Relaxed point defects in Y2O2Te (I4/mmm)

Each is one defect in a periodic cell, named by the atoms that it adds and removes. Nearby atoms may have rearranged, and its site needn't be the most stable one. Unless it was free, the lattice is the bulk crystal's, which may come from another functional.

One interstitial H atom (HO24Te12Y24, charge +1), loosely relaxed in HSE06:
61
Lattice="7.8227 -7.8227 0 9.7783 1.9557 -6.1933 9.7783 1.9557 6.1933" pbc="T T T"
Y 15.639 -3.88 -4.125
Y 11.758 -0.027 -4.121
O 11.76 -5.852 -3.113
O 15.649 -5.864 -3.082
O 9.809 -3.884 -3.122
O 13.703 -3.897 -3.075
O 17.623 -3.895 -3.1
O 11.757 -1.953 -3.07
O 15.663 -1.945 -3.069
O 5.851 -0.005 -3.08
O 9.779 0.008 -3.089
O 13.696 -0.003 -3.068
O 17.608 -0.012 -3.098
O 11.732 1.968 -3.129
Y 9.821 -5.816 -2.064
Y 17.588 1.943 -2.069
Y 13.707 -5.857 -2.019
Y 17.612 -5.851 -2.031
Y 5.869 -1.965 -2.044
Y 13.709 -1.954 -1.993
Y 17.618 -1.955 -2.008
Y 9.784 -1.95 -2.022
Y 21.544 -1.937 -2.02
Y 13.693 1.97 -2.03
Te 8.038 -3.963 -0.001
Te 15.803 -3.983 -0.002
Te 23.504 -3.984 -0.003
Te 4.054 -3.936 0
Te 11.9 -3.908 -0.003
Te 19.662 -3.809 -0.004
Te 26.898 -3.811 0.004
Te 7.608 -0.071 -0.001
Te 15.62 -0.06 0
Te 3.675 -0.013 0
Te 11.611 0.06 -0.005
H 1.253 0.216 -0.004
Te 19.665 0.152 -0.004
Y 13.704 -5.857 2.014
Y 17.611 -5.853 2.025
Y 5.868 -1.968 2.038
Y 9.784 -1.954 2.021
Y 13.706 -1.959 1.991
Y 17.619 -1.957 2.01
Y 21.543 -1.937 2.021
Y 13.693 1.967 2.022
Y 9.817 -5.815 2.062
Y 17.586 1.94 2.061
O 11.757 -5.851 3.108
O 15.647 -5.863 3.076
O 9.809 -3.884 3.123
O 13.704 -3.898 3.074
O 17.627 -3.898 3.098
O 11.757 -1.956 3.07
O 15.663 -1.947 3.067
O 5.852 -0.004 3.074
O 9.781 0.008 3.085
O 13.696 -0.002 3.061
O 17.608 -0.01 3.095
O 11.733 1.969 3.121
Y 15.642 -3.879 4.123
Y 11.762 -0.024 4.115

One interstitial H atom (HO24Te12Y24, atomic moments summing to 0.6 μB), relaxed in HSE06:
61
Lattice="7.8227 -7.8227 0 9.7783 1.9557 -6.1933 9.7783 1.9557 6.1933" pbc="T T T"
Y 15.644 -3.922 -4.167
Y 11.743 -0.02 -4.171
O 11.759 -5.878 -3.104
O 15.655 -5.879 -3.101
O 9.785 -3.908 -3.099
O 13.698 -3.926 -3.08
O 17.609 -3.92 -3.102
O 11.735 -1.967 -3.092
O 15.641 -1.971 -3.101
O 5.863 -0.018 -3.084
O 9.779 -0.01 -3.1
O 13.687 -0.023 -3.092
O 17.595 -0.017 -3.106
O 11.744 1.943 -3.112
Y 9.807 -5.857 -2.032
Y 13.703 -5.884 -2.018
Y 5.863 -1.974 -2.015
Y 9.78 -1.958 -2.022
Y 13.695 -1.966 -2.016
Y 17.599 -1.964 -2.035
Y 21.529 -1.959 -2.039
Y 9.785 1.944 -2.027
Y 13.696 1.936 -2.031
Y 17.589 1.93 -2.045
H 9.283 -6.393 -0.004
Te 23.625 -3.986 0
Te 11.765 -3.935 0
Te 15.73 -3.903 -0.001
Te 19.696 -3.87 -0.007
Te 7.7 -3.838 -0.003
Te 3.987 -0.159 -0.002
Te 23.337 -0.132 0.004
Te 11.688 -0.001 -0.001
Te 15.553 -0.038 0.001
Te 7.833 0.058 0
Te 19.454 0.079 -0.001
Te 19.546 3.883 -0.003
Y 9.802 -5.861 2.031
Y 13.702 -5.888 2.016
Y 5.861 -1.976 2.008
Y 9.776 -1.96 2.017
Y 13.693 -1.97 2.009
Y 17.598 -1.968 2.031
Y 21.526 -1.962 2.033
Y 9.783 1.942 2.028
Y 13.693 1.936 2.028
Y 17.586 1.928 2.042
O 11.757 -5.88 3.101
O 15.653 -5.878 3.099
O 9.784 -3.907 3.096
O 13.699 -3.926 3.076
O 17.611 -3.919 3.101
O 11.734 -1.968 3.085
O 15.639 -1.971 3.095
O 5.867 -0.02 3.08
O 9.782 -0.011 3.097
O 13.689 -0.024 3.084
O 17.597 -0.018 3.101
O 11.743 1.944 3.11
Y 15.645 -3.917 4.165
Y 11.747 -0.019 4.165

One interstitial H atom (HO24Te12Y24, charge -1), loosely relaxed in HSE06:
61
Lattice="7.8227 -7.8227 0 9.7783 1.9557 -6.1933 9.7783 1.9557 6.1933" pbc="T T T"
Y 15.662 -3.914 -4.163
Y 11.743 0.004 -4.162
O 11.752 -5.87 -3.103
O 15.652 -5.864 -3.091
O 9.787 -3.907 -3.098
O 13.7 -3.914 -3.097
O 17.611 -3.9 -3.072
O 7.837 -1.955 -3.102
O 11.744 -1.956 -3.105
O 15.663 -1.951 -3.114
O 5.879 0.002 -3.094
O 9.792 -0.006 -3.083
O 13.706 0.004 -3.106
O 11.758 1.955 -3.079
Y 9.788 -5.868 -2.037
Y 13.702 -5.865 -2.021
Y 9.791 -1.955 -2.021
Y 21.526 -1.956 -2.026
Y 5.886 -1.949 -2.014
Y 13.709 -1.949 -2.028
Y 17.612 -1.945 -2.02
Y 9.789 1.954 -1.997
Y 13.713 1.954 -2.021
Y 17.615 1.958 -2.028
Te 7.885 -7.769 -0.007
H 17.651 -5.827 -0.027
Te 11.64 -4.012 -0.004
Te 23.554 -3.951 -0.004
Te 7.789 -3.908 -0.003
Te 15.514 -3.78 -0.006
Te 19.707 -3.764 -0.006
Te 7.749 -0.093 -0.011
Te 11.878 -0.139 -0.005
Te 23.43 -0.051 -0.004
Te 3.926 -0.042 -0.004
Te 15.714 0.05 -0.004
Te 19.539 0.086 -0.006
Y 9.784 -5.872 2.031
Y 13.699 -5.869 2.013
Y 5.884 -1.95 2.005
Y 9.787 -1.958 2.013
Y 13.704 -1.954 2.017
Y 21.523 -1.957 2.018
Y 17.61 -1.949 2.014
Y 9.787 1.951 1.995
Y 13.709 1.952 2.016
Y 17.614 1.956 2.024
O 11.75 -5.871 3.097
O 15.647 -5.865 3.084
O 9.788 -3.907 3.092
O 13.701 -3.915 3.088
O 17.612 -3.9 3.07
O 7.834 -1.955 3.094
O 11.742 -1.957 3.097
O 15.659 -1.951 3.105
O 5.881 0.001 3.087
O 9.793 -0.009 3.078
O 13.708 0.002 3.096
O 11.757 1.954 3.078
Y 15.661 -3.911 4.156
Y 11.746 0.004 4.155
